Relaxed structures: LaZrPd6

One point defect at a time was put into LaZrPd6: Zr vacancy; Pd-on-Zr antisite. The perfect cell has 32 atoms. Its lattice was held, and the atoms relaxed.

A neutral Zr vacancy in LaZrPd6 (P4/mmm), 32-atom cell, relaxed in r2SCAN:
{"group": "I4/mmm", "cell": {"a": 8.194, "c": 16.415}, "sites": [["La", "4d", 0, 0.5, 0.25], ["La", "4e", 0, 0, 0.2441], ["Pd", "8f", 0.25, 0.25, 0.25], ["Pd", "8h", 0.2455, 0.2455, 0.5], ["Pd", "16n", 0, 0.2488, 0.3813], ["Pd", "16n", 0, 0.249, 0.1124], ["Zr", "2b", 0, 0, 0.5], ["Zr", "4c", 0, 0.5, 0]]}

A neutral Zr vacancy in LaZrPd6 (P4/mmm), 32-atom cell, relaxed in PBEsol:
{"group": "I4/mmm", "cell": {"a": 8.116, "c": 16.249}, "sites": [["La", "4d", 0, 0.5, 0.25], ["La", "4e", 0, 0, 0.2447], ["Pd", "8f", 0.25, 0.25, 0.25], ["Pd", "8h", 0.2464, 0.2464, 0.5], ["Pd", "16n", 0, 0.2483, 0.1135], ["Pd", "16n", 0, 0.2491, 0.3809], ["Zr", "2b", 0, 0, 0.5], ["Zr", "4c", 0, 0.5, 0]]}

A neutral Pd-on-Zr antisite in LaZrPd6 (P4/mmm), 32-atom cell, relaxed in r2SCAN:
{"group": "I4/mmm", "cell": {"a": 8.194, "c": 16.415}, "sites": [["La", "4d", 0, 0.5, 0.25], ["La", "4e", 0, 0, 0.2451], ["Pd", "2a", 0, 0, 0], ["Pd", "8f", 0.25, 0.25, 0.25], ["Pd", "8h", 0.2476, 0.2476, 0.5], ["Pd", "16n", 0, 0.2491, 0.3818], ["Pd", "16n", 0, 0.2518, 0.1146], ["Zr", "2b", 0, 0, 0.5], ["Zr", "4c", 0, 0.5, 0]]}

A neutral Pd-on-Zr antisite in LaZrPd6 (P4/mmm), 32-atom cell, relaxed in PBEsol:
{"group": "I4/mmm", "cell": {"a": 8.116, "c": 16.249}, "sites": [["La", "4d", 0, 0.5, 0.25], ["La", "4e", 0, 0, 0.246], ["Pd", "2a", 0, 0, 0], ["Pd", "8f", 0.25, 0.25, 0.25], ["Pd", "8h", 0.2485, 0.2485, 0.5], ["Pd", "16n", 0, 0.2495, 0.3814], ["Pd", "16n", 0, 0.2508, 0.1156], ["Zr", "2b", 0, 0, 0.5], ["Zr", "4c", 0, 0.5, 0]]}
